Relaxed structures: Y2FeGa6

Films of Y2FeGa6 with (111) faces were cut to different thicknesses. Each has the bulk's composition, and bare surfaces. Indices refer to the conventional cell of the ordered crystal (Fm-3m). The in-plane lattice was held at the bulk's, and all atoms relaxed.

The (111) surface of Y2FeGa6 (Fm-3m), 4.9 Å film, spin-polarized, relaxed in PBEsol:
9
Lattice="6.0559 0 0 -3.0279 5.2445 0 0 0 15.7521" pbc="T T F"
Ga 3.028 0.236 6.45
Ga 1.719 2.504 6.45
Ga 4.337 2.504 6.45
Y 0 0 6.589
Fe 0 3.496 7.876
Y 3.028 1.748 9.163
Ga 0 1.512 9.302
Ga -1.719 4.489 9.302
Ga 1.719 4.489 9.302

The (111) surface of Y2FeGa6 (Fm-3m), 4.9 Å film, spin-polarized, relaxed in r2SCAN:
9
Lattice="6.1257 0 0 -3.0629 5.305 0 0 0 15.7521" pbc="T T F"
Ga 3.063 0.265 6.45
Ga 1.761 2.52 6.45
Ga 4.364 2.52 6.45
Y 0 0 6.533
Fe 0 3.537 7.876
Y 3.063 1.768 9.219
Ga 0 1.503 9.303
Ga -1.761 4.554 9.303
Ga 1.761 4.554 9.303

The (111) surface of Y2FeGa6 (Fm-3m), 9.9 Å film, spin-polarized, relaxed in PBEsol:
18
Lattice="6.0559 0 0 -3.0279 5.2445 0 0 0 20.6967" pbc="T T F"
Ga 3.028 0.239 6.35
Ga 1.721 2.503 6.35
Ga 4.335 2.503 6.35
Y 0 0 6.752
Fe 0 3.496 7.731
Ga 0 1.58 9.236
Y 3.028 1.748 9.151
Ga -1.66 4.455 9.236
Ga 1.66 4.455 9.236
Ga 1.368 0.79 11.461
Ga 4.688 0.79 11.461
Y 0 3.496 11.546
Ga 3.028 3.665 11.461
Fe 3.028 1.748 12.966
Y 0 0 13.944
Ga -1.307 2.742 14.347
Ga 1.307 2.742 14.347
Ga 0 5.006 14.347

The (111) surface of Y2FeGa6 (Fm-3m), 9.9 Å film, spin-polarized, relaxed in r2SCAN:
18
Lattice="6.1257 0 0 -3.0629 5.305 0 0 0 20.6967" pbc="T T F"
Ga 3.063 0.265 6.313
Ga 1.761 2.52 6.313
Ga 4.365 2.52 6.313
Y 0 0 6.697
Fe 0 3.537 7.721
Ga 0 1.568 9.225
Y 3.063 1.768 9.181
Ga -1.705 4.521 9.225
Ga 1.705 4.521 9.225
Ga 1.358 0.784 11.472
Ga 4.768 0.784 11.472
Y 0 3.537 11.516
Ga 3.063 3.737 11.472
Fe 3.063 1.768 12.976
Y 0 0 14
Ga -1.302 2.785 14.384
Ga 1.302 2.785 14.384
Ga 0 5.04 14.384

The (111) surface of Y2FeGa6 (Fm-3m), 14.8 Å film, spin-polarized, relaxed in PBEsol:
27
Lattice="6.0559 0 0 -3.0279 5.2445 0 0 0 25.6414" pbc="T T F"
Ga 3.028 0.246 6.367
Ga 1.727 2.499 6.367
Ga 4.329 2.499 6.367
Y 0 0 6.745
Fe 0 3.496 7.726
Ga 0 1.588 9.231
Y 3.028 1.748 9.191
Ga -1.653 4.451 9.231
Ga 1.653 4.451 9.231
Ga 1.338 0.773 11.435
Ga 4.718 0.773 11.435
Ga 3.028 3.699 11.435
Y 0 3.496 11.617
Fe 3.028 1.748 12.821
Y 0 0 14.024
Ga -1.338 2.724 14.206
Ga 1.338 2.724 14.206
Ga 0 5.042 14.206
Y 3.028 1.748 16.45
Ga 0 1.908 16.411
Ga -1.375 4.29 16.411
Ga 1.375 4.29 16.411
Fe 0 0 17.915
Y 0 3.496 18.896
Ga 1.727 0.997 19.274
Ga 4.329 0.997 19.274
Ga 3.028 3.25 19.274

The (111) surface of Y2FeGa6 (Fm-3m), 14.8 Å film, spin-polarized, relaxed in r2SCAN:
27
Lattice="6.1257 0 0 -3.0629 5.305 0 0 0 25.6414" pbc="T T F"
Ga 3.063 0.269 6.298
Ga 1.765 2.518 6.298
Ga 4.361 2.518 6.298
Y 0 0 6.682
Fe 0 3.537 7.696
Ga 0 1.576 9.197
Y 3.063 1.768 9.191
Ga -1.698 4.517 9.197
Ga 1.698 4.517 9.197
Ga 1.333 0.77 11.423
Ga 4.793 0.77 11.423
Ga 3.063 3.766 11.423
Y 0 3.537 11.577
Fe 3.063 1.768 12.821
Y 0 0 14.064
Ga -1.333 2.767 14.218
Ga 1.333 2.767 14.218
Ga 0 5.076 14.218
Ga 0 1.961 16.445
Ga -1.365 4.325 16.445
Ga 1.365 4.325 16.445
Y 3.063 1.768 16.451
Fe 0 0 17.945
Y 0 3.537 18.959
Ga 1.765 1.019 19.343
Ga 4.361 1.019 19.343
Ga 3.063 3.267 19.343

The (111) surface of Y2FeGa6 (Fm-3m), 19.8 Å film, spin-polarized, relaxed in PBEsol:
36
Lattice="6.0559 0 0 -3.0279 5.2445 0 0 0 30.586" pbc="T T F"
Ga 3.028 0.246 6.371
Ga 1.727 2.499 6.371
Ga 4.329 2.499 6.371
Y 0 0 6.747
Fe 0 3.496 7.732
Ga 0 1.585 9.232
Y 3.028 1.748 9.193
Ga -1.655 4.452 9.232
Ga 1.655 4.452 9.232
Ga 1.338 0.773 11.44
Ga 4.718 0.773 11.44
Ga 3.028 3.699 11.44
Y 0 3.496 11.612
Fe 3.028 1.748 12.824
Y 0 0 14.059
Ga -1.343 2.721 14.2
Ga 1.343 2.721 14.2
Ga 0 5.047 14.2
Ga 0 1.946 16.386
Ga -1.343 4.272 16.386
Ga 1.343 4.272 16.386
Y 3.028 1.748 16.527
Fe 0 0 17.762
Y 0 3.496 18.974
Ga 1.69 0.976 19.146
Ga 4.366 0.976 19.146
Ga 3.028 3.293 19.146
Y 0 0 21.393
Ga 3.028 0.163 21.353
Ga 1.655 2.541 21.353
Ga 4.4 2.541 21.353
Fe 0 3.496 22.854
Y 3.028 1.748 23.839
Ga 0 1.502 24.215
Ga -1.727 4.494 24.215
Ga 1.727 4.494 24.215

The (111) surface of Y2FeGa6 (Fm-3m), 19.8 Å film, spin-polarized, relaxed in r2SCAN (doubtful):
36
Lattice="6.1257 0 0 -3.0629 5.305 0 0 0 30.586" pbc="T T F"
Ga 3.063 0.268 6.267
Ga 1.763 2.519 6.267
Ga 4.362 2.519 6.267
Y 0 0 6.659
Fe 0 3.537 7.672
Ga 0 1.578 9.179
Y 3.063 1.768 9.163
Ga -1.697 4.516 9.179
Ga 1.697 4.516 9.179
Ga 1.333 0.77 11.401
Ga 4.792 0.77 11.401
Ga 3.063 3.765 11.401
Y 0 3.537 11.563
Fe 3.063 1.768 12.798
Y 0 0 14.077
Ga -1.339 2.764 14.191
Ga 1.339 2.764 14.191
Ga 0 5.082 14.191
Ga 0 1.991 16.394
Ga -1.339 4.31 16.394
Ga 1.339 4.31 16.394
Y 3.063 1.768 16.509
Fe 0 0 17.788
Y 0 3.537 19.023
Ga 1.73 0.999 19.185
Ga 4.396 0.999 19.185
Ga 3.063 3.308 19.185
Y 0 0 21.423
Ga 3.063 0.191 21.407
Ga 1.697 2.557 21.407
Ga 4.429 2.557 21.407
Fe 0 3.537 22.914
Y 3.063 1.768 23.927
Ga 0 1.5 24.319
Ga -1.763 4.555 24.319
Ga 1.763 4.555 24.319
